Relaxed point defects in SnO2 (Pbcn)

Each is one defect in a periodic cell, named by the atoms that it adds and removes. Nearby atoms may have rearranged, and its site needn't be the most stable one. Unless it was free, the lattice is the bulk crystal's, which may come from another functional.

Ag in place of one Sn atom (AgO64Sn31, charge +3), loosely relaxed in r2SCAN:
96
Lattice="9.4622 -5.7446 0 9.4622 5.7446 0 0 -5.7446 10.4772" pbc="T T T"
O 1.154 -0.657 0.269
O 10.681 -3.537 0.366
O 5.729 -0.574 0.373
O 10.557 -0.613 0.39
O 15.305 -0.621 0.395
O 5.974 2.244 0.382
O 10.752 2.248 0.404
O 6.162 -3.532 0.534
Ag 9.542 -4.995 1.146
Sn 7.026 -1.758 1.232
Sn 2.408 -1.978 1.294
Sn 16.534 -1.977 1.265
Sn 11.827 -1.876 1.31
Sn 14.222 0.942 1.31
Sn 4.665 0.979 1.274
Sn 9.46 0.951 1.293
O 17.918 -0.677 2.131
O 12.848 -3.497 2.192
O 8.424 -0.695 2.19
O 3.577 -0.585 2.208
O 13.155 -0.61 2.204
O 8.17 2.242 2.211
O 12.96 2.268 2.223
O 8.981 -3.801 2.699
O 5.918 -5.139 3.004
O 6.13 -2.292 2.994
O 15.479 -2.253 3.023
O 1.295 -2.154 3.02
O 5.813 0.575 2.965
O 10.525 0.667 3.03
O 10.074 -4.647 3.088
O 10.87 -2.116 3.099
Sn 4.731 -0.958 3.899
Sn 14.231 -0.915 3.932
Sn 7.047 1.886 3.926
Sn 11.827 1.939 3.927
Sn 9.362 -6.803 3.981
Sn 7.056 -3.859 4.043
Sn 11.945 -3.666 3.997
Sn 9.47 -0.921 3.957
O 13.098 -5.108 4.794
O 8.197 -2.294 4.818
O 3.465 -2.246 4.807
O 8.343 0.602 4.825
O 13.129 0.647 4.794
O 8.311 -5.216 4.874
O 17.597 -2.325 4.86
O 12.995 -2.198 4.9
O 10.566 -6.313 5.565
O 10.731 -3.466 5.626
O 1.246 -3.434 5.616
O 5.807 -0.605 5.616
O 5.827 -6.325 5.661
O 5.958 -3.451 5.672
O 15.445 -3.491 5.656
O 10.544 -0.585 5.67
Sn 11.824 -7.635 6.524
Sn 4.696 -4.777 6.549
Sn 7.065 -1.905 6.545
Sn 9.444 0.999 6.532
Sn 7.048 -7.664 6.579
Sn 9.462 -4.796 6.55
Sn 14.188 -4.796 6.557
Sn 11.814 -1.894 6.566
O 8.375 -6.376 7.438
O 13.095 -6.346 7.448
O 3.431 -3.465 7.419
O 8.178 -3.48 7.424
O 12.91 -3.479 7.436
O 8.33 -0.591 7.411
O 13.061 -0.579 7.436
O 17.628 -3.473 7.471
O 10.721 -8.006 8.241
O 1.049 -5.149 8.243
O 5.991 -7.993 8.319
O 5.796 -5.137 8.251
O 10.541 -5.146 8.262
O 15.279 -5.128 8.292
O 5.997 -2.263 8.27
O 10.738 -2.304 8.256
Sn 4.672 -6.675 9.127
Sn 7.083 -3.852 9.14
Sn 2.336 -3.841 9.111
Sn 9.429 -1.033 9.06
Sn 9.455 -6.712 9.156
Sn 14.183 -6.714 9.17
Sn 11.84 -3.868 9.151
Sn 16.547 -3.812 9.182
O 17.827 -5.233 10.03
O 3.588 -5.13 10.042
O 8.196 -2.307 10.046
O 8.202 -8.029 10.12
O 12.876 -8.032 10.077
O 8.328 -5.18 10.083
O 13.126 -5.135 10.078
O 12.934 -2.286 10.052

Ag in place of one Sn atom (AgO64Sn31, charge -2, atomic moments summing to 1 μB), loosely relaxed in r2SCAN:
96
Lattice="9.4622 -5.7446 0 9.4622 5.7446 0 0 -5.7446 10.4772" pbc="T T T"
O 10.756 -3.376 0.329
O 1.149 -0.619 0.34
O 5.999 -3.489 0.406
O 5.845 -0.61 0.409
O 10.564 -0.589 0.418
O 15.24 -0.633 0.43
O 6.018 2.261 0.421
O 10.748 2.256 0.418
Ag 9.465 -4.748 1.306
Sn 2.343 -1.884 1.311
Sn 7.098 -1.94 1.321
Sn 11.831 -1.941 1.292
Sn 16.586 -1.884 1.3
Sn 4.741 0.956 1.31
Sn 9.464 0.962 1.305
Sn 14.186 0.956 1.302
O 12.932 -3.486 2.21
O 3.688 -0.632 2.184
O 8.364 -0.587 2.197
O 13.084 -0.61 2.204
O 8.181 2.257 2.194
O 12.91 2.262 2.193
O 8.175 -3.37 2.287
O 17.784 -0.619 2.269
O 5.79 -5.118 3.04
O 1.256 -2.297 3.019
O 15.46 -2.258 3.022
O 5.971 -2.246 3.049
O 10.769 -2.246 3.047
O 5.825 0.63 3.039
O 10.549 0.609 3.027
O 10.739 -5.274 3.197
Sn 9.482 -6.659 3.909
Sn 7.103 -3.824 3.917
Sn 11.823 -3.835 3.939
Sn 9.454 -0.968 3.904
Sn 14.184 -0.959 3.917
Sn 4.728 -0.935 3.935
Sn 7.107 1.944 3.917
Sn 11.825 1.919 3.911
O 13.135 -5.118 4.845
O 3.445 -2.251 4.816
O 12.925 -2.265 4.839
O 8.185 -2.249 4.838
O 17.66 -2.245 4.82
O 8.377 0.621 4.801
O 13.101 0.613 4.823
O 8.366 -5.121 4.853
O 5.817 -6.369 5.646
O 1.29 -3.507 5.642
O 15.48 -3.483 5.644
O 10.571 -0.613 5.616
O 10.512 -6.403 5.714
O 6.004 -3.497 5.65
O 10.735 -3.487 5.68
O 5.826 -0.623 5.658
Sn 7.113 -7.665 6.54
Sn 11.828 -7.68 6.546
Sn 4.733 -4.805 6.546
Sn 14.196 -4.785 6.545
Sn 7.1 -1.935 6.546
Sn 9.465 0.936 6.527
Sn 9.464 -4.808 6.564
Sn 11.815 -1.919 6.551
O 13.103 -6.368 7.432
O 3.462 -3.496 7.44
O 8.176 -3.508 7.448
O 12.912 -3.483 7.445
O 17.655 -3.487 7.41
O 8.419 -0.66 7.375
O 13.113 -0.624 7.444
O 8.36 -6.359 7.473
O 1.1 -5.121 8.239
O 15.254 -5.117 8.247
O 6.005 -8.01 8.254
O 10.743 -7.996 8.255
O 5.828 -5.131 8.268
O 10.551 -5.125 8.291
O 6.023 -2.25 8.276
O 10.731 -2.246 8.271
Sn 4.745 -6.702 9.173
Sn 9.476 -6.713 9.187
Sn 14.201 -6.679 9.156
Sn 2.364 -3.825 9.174
Sn 7.102 -3.826 9.181
Sn 11.823 -3.8 9.172
Sn 16.568 -3.835 9.152
Sn 9.446 -0.915 9.182
O 17.65 -5.277 9.893
O 8.162 -7.993 10.044
O 12.957 -7.99 10.042
O 3.677 -5.119 10.051
O 8.377 -5.137 10.063
O 13.101 -5.115 10.052
O 8.212 -2.299 10.072
O 12.935 -2.259 10.069

Ag in place of one Sn atom (AgO64Sn31, charge +2, atomic moments summing to 0.9 μB), loosely relaxed in r2SCAN:
96
Lattice="9.4622 -5.7446 0 9.4622 5.7446 0 0 -5.7446 10.4772" pbc="T T T"
O 1.328 -0.472 0.24
O 11.029 -4.774 0.413
O 6.049 -3.48 0.421
O 10.529 -0.65 0.431
O 5.823 -0.61 0.406
O 15.235 -0.64 0.418
O 5.995 2.266 0.382
O 10.732 2.335 0.419
Sn 16.509 -1.95 1.295
Sn 7.104 -1.887 1.306
Sn 4.726 0.967 1.284
Sn 9.455 0.989 1.315
Sn 14.249 0.977 1.318
Ag 9.274 -4.927 1.423
Sn 2.468 -1.978 1.358
Sn 11.907 -1.755 1.379
O 12.818 -3.485 2.114
O 3.618 -0.567 2.197
O 8.356 -0.567 2.207
O 12.958 2.246 2.243
O 8.167 2.28 2.207
O 8.189 -3.371 2.308
O 17.681 -0.654 2.333
O 13.153 -0.534 2.263
O 10.459 -5.151 3.046
O 10.715 -2.256 2.962
O 15.417 -2.278 3.021
O 1.274 -2.244 3.011
O 5.991 -2.236 3.028
O 5.786 0.643 3.015
O 10.576 0.611 3.009
O 5.836 -5.112 3.055
Sn 11.798 -3.809 3.898
Sn 4.724 -0.921 3.927
Sn 9.441 -0.949 3.913
Sn 7.065 1.926 3.926
Sn 9.444 -6.722 3.983
Sn 7.079 -3.805 3.974
Sn 14.229 -0.934 3.969
Sn 11.834 1.912 3.95
O 13.079 -5.101 4.811
O 17.641 -2.281 4.843
O 3.438 -2.227 4.805
O 8.169 -2.23 4.846
O 12.891 -2.235 4.783
O 8.359 0.63 4.793
O 13.112 0.618 4.849
O 8.354 -5.126 4.861
O 1.273 -3.454 5.646
O 10.726 -3.458 5.629
O 10.533 -0.598 5.629
O 5.844 -6.359 5.67
O 10.551 -6.329 5.661
O 5.987 -3.458 5.668
O 15.459 -3.468 5.659
O 5.79 -0.581 5.656
Sn 11.827 -7.631 6.53
Sn 4.76 -4.801 6.546
Sn 7.049 -1.896 6.549
Sn 11.827 -1.893 6.523
Sn 9.439 0.983 6.493
Sn 7.109 -7.665 6.565
Sn 9.455 -4.752 6.555
Sn 14.177 -4.763 6.554
O 8.391 -6.35 7.444
O 12.908 -3.452 7.446
O 3.502 -3.444 7.387
O 8.305 -0.553 7.415
O 13.1 -0.591 7.45
O 13.079 -6.334 7.46
O 17.659 -3.48 7.456
O 8.193 -3.428 7.456
O 1.06 -5.125 8.212
O 5.871 -5.142 8.243
O 6.04 -8.007 8.286
O 10.748 -8.037 8.293
O 10.553 -5.11 8.279
O 15.246 -5.106 8.301
O 5.992 -2.238 8.301
O 10.739 -2.224 8.268
Sn 2.434 -3.882 9.026
Sn 4.773 -6.707 9.144
Sn 9.399 -0.945 9.067
Sn 9.464 -6.685 9.155
Sn 14.15 -6.687 9.175
Sn 7.107 -3.818 9.156
Sn 11.83 -3.799 9.167
Sn 16.575 -3.825 9.173
O 3.767 -5.081 9.961
O 8.263 -8.044 10.094
O 12.785 -8.046 10.093
O 17.806 -5.192 10.107
O 8.389 -5.116 10.066
O 13.062 -5.142 10.117
O 8.219 -2.237 10.085
O 12.943 -2.249 10.071

Ag in place of one Sn atom (AgO128Sn63, charge +1), relaxed in r2SCAN:
192
Lattice="-9.4622 0 -10.4772 -9.4622 0 10.4772 -9.4622 11.4892 0" pbc="T T T"
Ag -9.462 0.86 -9.168
Sn -11.807 3.818 -9.189
Sn -14.182 6.685 -9.164
Sn -16.535 9.55 -9.14
O -10.664 2.233 -8.272
O -15.269 5.117 -8.268
O -15.465 7.987 -8.261
O -20.015 10.895 -8.277
O -8.373 0.598 -7.478
O -12.877 3.464 -7.463
O -13.094 6.346 -7.444
O -17.648 9.233 -7.442
Sn -14.178 4.776 -6.552
Sn -11.811 1.899 -6.547
Sn -16.553 7.65 -6.538
Sn -18.917 10.524 -6.53
O -10.532 0.604 -5.656
O -5.827 0.617 -5.657
O -15.462 3.479 -5.651
O -10.735 3.475 -5.654
O -15.275 6.345 -5.652
O -20.204 9.236 -5.66
O -15.471 9.229 -5.655
O -10.552 6.357 -5.647
O -12.908 2.246 -4.833
O -8.184 2.254 -4.829
O -17.835 5.128 -4.827
O -13.101 5.118 -4.828
O -17.65 8.004 -4.829
O -12.919 7.994 -4.825
O -22.564 10.875 -4.829
O -17.817 10.884 -4.839
Sn -14.194 0.951 -3.929
Sn -9.458 0.953 -3.922
Sn -4.733 0.955 -3.929
Sn -16.561 3.816 -3.93
Sn -11.828 3.816 -3.927
Sn -7.097 3.827 -3.923
Sn -18.927 6.695 -3.932
Sn -14.193 6.682 -3.929
Sn -9.461 6.695 -3.925
Sn -21.295 9.567 -3.927
Sn -16.55 9.562 -3.93
Sn -11.839 9.563 -3.929
O -15.479 2.246 -3.026
O -10.74 2.253 -3.031
O -6.009 2.257 -3.032
O -20.014 5.128 -3.036
O -15.286 5.117 -3.029
O -10.553 5.127 -3.031
O -20.204 8.002 -3.036
O -15.468 7.994 -3.034
O -10.737 8.005 -3.03
O -24.748 10.875 -3.03
O -20.005 10.869 -3.04
O -15.279 10.874 -3.034
O -13.106 0.614 -2.206
O -8.37 0.612 -2.207
O -3.637 0.618 -2.201
O -17.653 3.474 -2.204
O -12.926 3.478 -2.207
O -8.187 3.486 -2.205
O -13.112 6.345 -2.207
O -17.836 6.357 -2.211
O -8.377 6.364 -2.2
O -22.381 9.231 -2.205
O -17.644 9.231 -2.212
O -12.917 9.228 -2.203
Sn -16.574 1.898 -1.312
Sn -11.828 1.919 -1.307
Sn -7.095 1.921 -1.307
Sn -18.922 4.794 -1.318
Sn -14.208 4.776 -1.307
Sn -9.463 4.792 -1.308
Sn -21.288 7.663 -1.309
Sn -16.558 7.662 -1.311
Sn -11.832 7.65 -1.321
Sn -23.654 10.54 -1.31
Sn -18.923 10.534 -1.31
Sn -14.197 10.537 -1.312
O -15.295 0.606 -0.407
O -10.551 0.612 -0.414
O -5.815 0.616 -0.412
O -1.088 0.598 -0.382
O -20.209 3.493 -0.435
O -15.51 3.463 -0.395
O -10.743 3.489 -0.412
O -6.004 3.487 -0.411
O -15.292 6.345 -0.414
O -20.012 6.355 -0.413
O -10.551 6.362 -0.41
O -5.82 6.364 -0.404
O -24.95 9.248 -0.405
O -20.202 9.23 -0.413
O -15.469 9.228 -0.413
O -10.739 9.234 -0.417
O -17.722 2.233 0.412
O -3.434 2.246 0.422
O -12.925 2.257 0.411
O -8.184 2.256 0.414
O -22.561 5.121 0.41
O -17.842 5.114 0.413
O -13.119 5.118 0.41
O -8.371 5.136 0.414
O -22.383 8 0.412
O -17.646 7.994 0.412
O -12.921 7.987 0.402
O -8.191 8.025 0.417
O -27.295 10.896 0.417
O -22.574 10.871 0.416
O -17.836 10.871 0.412
O -13.1 10.875 0.405
Sn -14.196 0.95 1.309
Sn -9.463 0.949 1.31
Sn -4.73 0.949 1.311
Sn -16.581 3.819 1.33
Sn -11.832 3.823 1.31
Sn -7.096 3.823 1.31
Sn -18.925 6.692 1.309
Sn -14.205 6.686 1.306
Sn -9.462 6.699 1.31
Sn -21.291 9.565 1.31
Sn -16.561 9.565 1.309
Sn -11.851 9.55 1.282
O -15.491 2.247 2.198
O -10.741 2.257 2.205
O -6 2.257 2.208
O -20.007 5.112 2.205
O -15.289 5.122 2.209
O -10.555 5.136 2.206
O -20.204 7.994 2.206
O -15.467 8.001 2.207
O -10.734 8.025 2.201
O -24.749 10.875 2.215
O -20.015 10.871 2.208
O -15.277 10.87 2.204
O -13.11 0.617 3.032
O -8.374 0.613 3.033
O -3.629 0.607 3.026
O -12.921 3.487 3.031
O -8.183 3.488 3.032
O -17.838 6.356 3.032
O -13.105 6.364 3.024
O -8.373 6.362 3.03
O -22.381 9.227 3.033
O -17.648 9.23 3.033
O -12.899 9.248 3.024
O -17.642 3.492 3.053
Sn -16.55 1.941 3.933
Sn -11.829 1.921 3.927
Sn -7.095 1.918 3.926
Sn -18.927 4.795 3.936
Sn -14.192 4.799 3.929
Sn -9.462 4.792 3.927
Sn -21.289 7.663 3.93
Sn -16.559 7.664 3.928
Sn -11.827 7.663 3.924
Sn -23.652 10.537 3.931
Sn -18.926 10.535 3.929
Sn -14.195 10.54 3.929
O -10.555 0.612 4.826
O -5.819 0.613 4.825
O -15.464 3.491 4.833
O -10.739 3.486 4.826
O -15.281 6.362 4.826
O -10.549 6.363 4.819
O -20.206 9.232 4.831
O -15.468 9.232 4.825
O -8.185 2.253 5.65
O -13.104 5.135 5.649
O -12.917 8.005 5.644
O -12.917 2.257 5.651
O -17.837 5.129 5.656
O -17.646 8.001 5.654
O -22.572 10.875 5.654
O -17.845 10.869 5.66
Sn -9.469 0.954 6.542
Sn -11.832 3.827 6.544
Sn -14.194 6.7 6.549
Sn -16.557 9.567 6.546
O -10.742 2.255 7.449
O -15.285 5.135 7.448
O -15.471 8.005 7.452
O -20.034 10.884 7.458
O -8.393 0.604 8.274
O -12.925 3.49 8.265
O -13.106 6.362 8.27
O -17.646 9.235 8.279
Sn -18.932 10.524 9.148
Sn -11.837 1.94 9.165
Sn -14.196 4.799 9.168
Sn -16.558 7.663 9.172

Ag in place of one Sn atom (AgO128Sn63, atomic moments summing to 0.9 μB), relaxed in r2SCAN:
192
Lattice="-9.4622 0 -10.4772 -9.4622 0 10.4772 -9.4622 11.4892 0" pbc="T T T"
Ag -9.474 0.888 -9.16
Sn -11.807 3.815 -9.178
Sn -14.188 6.69 -9.165
Sn -16.556 9.566 -9.144
O -10.7 2.255 -8.261
O -15.274 5.123 -8.268
O -15.468 7.996 -8.267
O -20.092 10.815 -8.197
O -8.393 0.601 -7.454
O -12.893 3.475 -7.456
O -13.097 6.357 -7.445
O -17.648 9.227 -7.436
Sn -11.81 1.9 -6.555
Sn -14.178 4.785 -6.553
Sn -16.554 7.656 -6.544
Sn -18.942 10.521 -6.543
O -5.827 0.62 -5.658
O -15.46 3.484 -5.657
O -10.731 3.481 -5.655
O -15.273 6.353 -5.656
O -10.549 6.359 -5.652
O -15.467 9.23 -5.653
O -10.55 0.602 -5.638
O -20.206 9.214 -5.637
O -12.907 2.248 -4.835
O -8.185 2.253 -4.831
O -17.831 5.133 -4.832
O -13.096 5.125 -4.831
O -17.645 7.999 -4.827
O -12.914 8.002 -4.827
O -22.569 10.869 -4.824
O -17.829 10.875 -4.84
Sn -9.457 0.947 -3.928
Sn -14.191 0.951 -3.931
Sn -4.734 0.956 -3.931
Sn -16.552 3.826 -3.938
Sn -11.821 3.817 -3.936
Sn -7.098 3.822 -3.929
Sn -18.927 6.695 -3.931
Sn -14.189 6.693 -3.934
Sn -9.463 6.694 -3.929
Sn -21.296 9.564 -3.922
Sn -16.556 9.567 -3.933
Sn -11.831 9.571 -3.927
O -15.47 2.254 -3.038
O -10.732 2.254 -3.032
O -6.01 2.257 -3.032
O -20.012 5.13 -3.033
O -15.274 5.13 -3.04
O -10.549 5.127 -3.033
O -20.203 7.999 -3.028
O -15.465 8.002 -3.036
O -10.735 8.007 -3.034
O -24.744 10.873 -3.03
O -20.008 10.868 -3.033
O -15.281 10.876 -3.035
O -13.1 0.614 -2.21
O -8.369 0.614 -2.208
O -3.64 0.621 -2.204
O -17.642 3.497 -2.229
O -12.908 3.487 -2.214
O -8.186 3.488 -2.207
O -17.833 6.365 -2.212
O -13.096 6.361 -2.214
O -8.376 6.366 -2.203
O -22.383 9.232 -2.2
O -17.644 9.235 -2.212
O -12.916 9.235 -2.206
Sn -16.557 1.926 -1.311
Sn -11.824 1.922 -1.312
Sn -7.096 1.923 -1.309
Sn -18.912 4.791 -1.312
Sn -14.183 4.797 -1.317
Sn -9.461 4.795 -1.309
Sn -21.289 7.664 -1.307
Sn -16.555 7.668 -1.313
Sn -11.823 7.667 -1.314
Sn -23.656 10.543 -1.307
Sn -18.923 10.537 -1.31
Sn -14.195 10.542 -1.312
O -15.279 0.615 -0.415
O -10.549 0.615 -0.414
O -5.819 0.619 -0.413
O -1.096 0.61 -0.389
O -20.216 3.505 -0.435
O -15.445 3.493 -0.421
O -10.737 3.489 -0.412
O -6.008 3.49 -0.411
O -20.01 6.361 -0.415
O -15.275 6.365 -0.421
O -10.547 6.363 -0.414
O -5.821 6.365 -0.407
O -24.95 9.249 -0.403
O -20.203 9.234 -0.411
O -15.471 9.236 -0.415
O -10.741 9.237 -0.41
O -17.65 2.333 0.347
O -12.911 2.253 0.412
O -8.186 2.258 0.413
O -3.446 2.252 0.417
O -22.564 5.123 0.415
O -13.098 5.133 0.41
O -8.37 5.135 0.413
O -17.826 5.154 0.404
O -22.382 8.002 0.414
O -17.649 8.01 0.407
O -12.923 7.993 0.404
O -8.194 8.017 0.421
O -27.296 10.897 0.422
O -22.57 10.873 0.417
O -17.836 10.876 0.412
O -13.111 10.868 0.411
Sn -4.728 0.947 1.31
Sn -14.196 0.953 1.308
Sn -9.463 0.951 1.309
Sn -16.569 3.816 1.294
Sn -11.83 3.822 1.31
Sn -7.096 3.824 1.311
Sn -18.922 6.7 1.306
Sn -14.2 6.687 1.309
Sn -9.465 6.694 1.313
Sn -11.851 9.547 1.307
Sn -21.292 9.569 1.311
Sn -16.56 9.568 1.309
O -15.476 2.252 2.201
O -10.738 2.256 2.208
O -6.004 2.256 2.204
O -20.007 5.127 2.202
O -15.285 5.121 2.201
O -10.548 5.122 2.207
O -20.201 8.003 2.206
O -15.475 7.997 2.204
O -10.753 7.982 2.208
O -24.747 10.877 2.212
O -20.014 10.874 2.208
O -15.283 10.872 2.207
O -13.104 0.616 3.031
O -8.373 0.616 3.032
O -3.652 0.614 3.037
O -17.631 3.504 3.039
O -12.918 3.486 3.032
O -8.182 3.486 3.032
O -17.841 6.368 3.034
O -13.11 6.352 3.031
O -8.371 6.358 3.031
O -22.379 9.232 3.034
O -17.648 9.236 3.033
O -12.938 9.212 3.036
Sn -16.566 1.931 3.917
Sn -11.827 1.921 3.93
Sn -7.091 1.918 3.926
Sn -18.922 4.792 3.925
Sn -14.199 4.791 3.927
Sn -9.46 4.79 3.929
Sn -21.285 7.667 3.93
Sn -16.561 7.668 3.931
Sn -11.836 7.657 3.935
Sn -23.655 10.542 3.93
Sn -18.924 10.541 3.93
Sn -14.196 10.534 3.931
O -10.552 0.616 4.83
O -5.824 0.609 4.829
O -15.467 3.484 4.83
O -10.739 3.487 4.828
O -15.287 6.359 4.827
O -10.553 6.354 4.826
O -20.203 9.237 4.83
O -15.476 9.233 4.831
O -8.182 2.257 5.645
O -12.916 2.257 5.651
O -17.836 5.129 5.652
O -13.111 5.13 5.652
O -17.65 8.003 5.657
O -12.923 7.996 5.658
O -22.57 10.878 5.652
O -17.843 10.872 5.658
Sn -9.461 0.958 6.549
Sn -11.831 3.828 6.547
Sn -14.202 6.694 6.552
Sn -16.563 9.57 6.554
O -10.741 2.258 7.447
O -15.287 5.13 7.45
O -15.477 8.003 7.454
O -20.026 10.887 7.461
O -8.378 0.616 8.269
O -12.926 3.487 8.265
O -13.108 6.361 8.273
O -17.651 9.243 8.286
Sn -11.828 1.935 9.169
Sn -14.194 4.796 9.171
Sn -16.563 7.67 9.177
Sn -18.93 10.548 9.171

Pd in place of one Sn atom (O64PdSn31), loosely relaxed in r2SCAN:
96
Lattice="9.4622 -5.7446 0 9.4622 5.7446 0 0 -5.7446 10.4772" pbc="T T T"
O 6.017 -3.497 0.416
O 10.688 -3.515 0.421
O 1.095 -0.572 0.429
O 5.838 -0.629 0.422
O 10.559 -0.615 0.414
O 15.282 -0.618 0.4
O 6.016 2.256 0.411
O 10.74 2.279 0.419
Pd 9.472 -4.878 1.313
Sn 2.377 -1.912 1.328
Sn 7.136 -1.948 1.301
Sn 11.806 -1.948 1.318
Sn 16.564 -1.913 1.292
Sn 4.746 0.942 1.31
Sn 14.194 0.942 1.308
Sn 9.471 0.955 1.309
O 8.255 -3.512 2.199
O 12.924 -3.497 2.203
O 3.66 -0.619 2.218
O 8.386 -0.616 2.203
O 13.105 -0.629 2.197
O 17.844 -0.572 2.189
O 8.2 2.277 2.199
O 12.924 2.257 2.208
O 5.82 -5.132 3.03
O 10.542 -5.125 3.003
O 6.045 -2.267 3.027
O 1.284 -2.249 3.038
O 15.494 -2.238 3.025
O 5.835 0.619 3.035
O 10.552 0.626 3.036
O 10.767 -2.236 3.062
Sn 9.474 -6.681 3.927
Sn 7.132 -3.842 3.907
Sn 11.832 -3.825 3.921
Sn 4.757 -0.959 3.93
Sn 14.193 -0.951 3.924
Sn 9.467 -0.947 3.93
Sn 7.107 1.934 3.922
Sn 11.836 1.922 3.931
O 8.383 -5.139 4.838
O 13.115 -5.132 4.82
O 3.471 -2.263 4.828
O 8.2 -2.261 4.825
O 12.934 -2.267 4.831
O 17.658 -2.246 4.818
O 8.376 0.619 4.821
O 13.102 0.609 4.829
O 5.825 -6.364 5.648
O 10.576 -6.353 5.642
O 1.279 -3.486 5.649
O 6.025 -3.501 5.638
O 15.482 -3.49 5.648
O 10.75 -3.492 5.652
O 5.831 -0.619 5.654
O 10.552 -0.619 5.657
Sn 7.102 -7.666 6.548
Sn 4.739 -4.795 6.548
Sn 14.201 -4.793 6.549
Sn 7.102 -1.934 6.544
Sn 11.84 -1.921 6.548
Sn 9.464 0.949 6.543
Sn 11.837 -7.677 6.553
Sn 9.476 -4.795 6.553
O 8.389 -6.364 7.439
O 13.111 -6.364 7.441
O 8.199 -3.486 7.446
O 12.921 -3.489 7.449
O 17.655 -3.491 7.445
O 13.117 -0.619 7.448
O 3.453 -3.5 7.455
O 8.364 -0.609 7.453
O 6.008 -8.012 8.267
O 10.742 -8.007 8.273
O 1.094 -5.137 8.261
O 5.836 -5.136 8.268
O 10.563 -5.124 8.276
O 15.29 -5.132 8.277
O 6.006 -2.263 8.269
O 10.745 -2.245 8.279
Sn 4.748 -6.696 9.172
Sn 9.475 -6.692 9.166
Sn 14.184 -6.703 9.166
Sn 2.35 -3.841 9.188
Sn 7.103 -3.823 9.165
Sn 11.832 -3.811 9.175
Sn 16.572 -3.825 9.176
Sn 9.466 -0.936 9.168
O 8.177 -7.982 10.036
O 12.898 -8.012 10.071
O 3.656 -5.135 10.068
O 8.387 -5.12 10.061
O 13.106 -5.124 10.061
O 17.862 -5.125 10.097
O 8.194 -2.249 10.058
O 12.909 -2.238 10.072

Pd in place of one Sn atom (O64PdSn31, charge +2, atomic moments summing to 1.7 μB), loosely relaxed in r2SCAN:
96
Lattice="9.4622 -5.7446 0 9.4622 5.7446 0 0 -5.7446 10.4772" pbc="T T T"
O 1.079 -0.59 0.435
O 5.819 -0.616 0.396
O 10.546 -0.624 0.411
O 15.296 -0.611 0.405
O 5.999 2.255 0.399
O 10.748 2.273 0.412
O 10.677 -3.566 0.482
O 6.075 -3.503 0.452
Pd 9.472 -4.912 1.308
Sn 2.391 -1.937 1.331
Sn 7.119 -1.876 1.28
Sn 11.825 -1.874 1.339
Sn 16.551 -1.939 1.288
Sn 4.739 0.943 1.301
Sn 14.201 0.944 1.317
Sn 9.471 0.965 1.309
O 8.268 -3.565 2.141
O 12.865 -3.504 2.167
O 3.649 -0.614 2.213
O 8.397 -0.625 2.208
O 13.126 -0.616 2.221
O 17.862 -0.59 2.181
O 8.192 2.272 2.207
O 12.941 2.256 2.22
O 5.859 -5.137 3.02
O 10.539 -5.143 2.97
O 1.284 -2.261 3.033
O 6.072 -2.271 3.008
O 10.712 -2.273 3.04
O 15.474 -2.253 3.018
O 5.825 0.615 3.022
O 10.565 0.61 3.029
Sn 9.476 -6.719 3.946
Sn 11.834 -3.834 3.933
Sn 4.756 -0.965 3.923
Sn 14.216 -0.943 3.942
Sn 7.094 1.924 3.93
Sn 11.839 1.916 3.941
Sn 7.101 -3.833 3.95
Sn 9.465 -0.924 3.954
O 8.413 -5.12 4.796
O 13.114 -5.134 4.812
O 3.473 -2.261 4.823
O 8.2 -2.264 4.813
O 12.913 -2.253 4.796
O 17.64 -2.248 4.819
O 8.373 0.627 4.833
O 13.123 0.615 4.824
O 10.578 -6.342 5.637
O 10.75 -3.485 5.643
O 5.833 -0.612 5.644
O 5.839 -6.349 5.657
O 1.277 -3.474 5.654
O 6.017 -3.482 5.654
O 15.465 -3.476 5.651
O 10.557 -0.605 5.669
Sn 11.84 -7.662 6.547
Sn 4.739 -4.785 6.549
Sn 9.474 -4.783 6.544
Sn 14.201 -4.798 6.548
Sn 11.843 -1.919 6.54
Sn 7.097 -7.664 6.556
Sn 7.1 -1.918 6.551
Sn 9.466 0.963 6.553
O 8.384 -6.351 7.428
O 3.461 -3.482 7.443
O 8.201 -3.474 7.443
O 12.937 -3.476 7.444
O 13.1 -0.604 7.439
O 13.11 -6.357 7.452
O 17.652 -3.484 7.453
O 8.365 -0.598 7.458
O 6.026 -7.997 8.299
O 10.742 -8.009 8.285
O 1.063 -5.116 8.305
O 5.817 -5.128 8.273
O 10.566 -5.118 8.266
O 15.289 -5.133 8.284
O 6.007 -2.261 8.275
O 10.764 -2.248 8.277
Sn 9.475 -6.67 9.144
Sn 2.38 -3.831 9.149
Sn 9.465 -0.976 9.149
Sn 4.724 -6.688 9.154
Sn 14.186 -6.708 9.173
Sn 7.101 -3.83 9.156
Sn 11.846 -3.822 9.167
Sn 16.566 -3.831 9.164
O 8.23 -8.018 10.057
O 12.874 -8.015 10.09
O 3.617 -5.14 10.077
O 8.375 -5.135 10.068
O 13.116 -5.13 10.074
O 17.864 -5.142 10.124
O 8.196 -2.261 10.063
O 12.929 -2.253 10.078
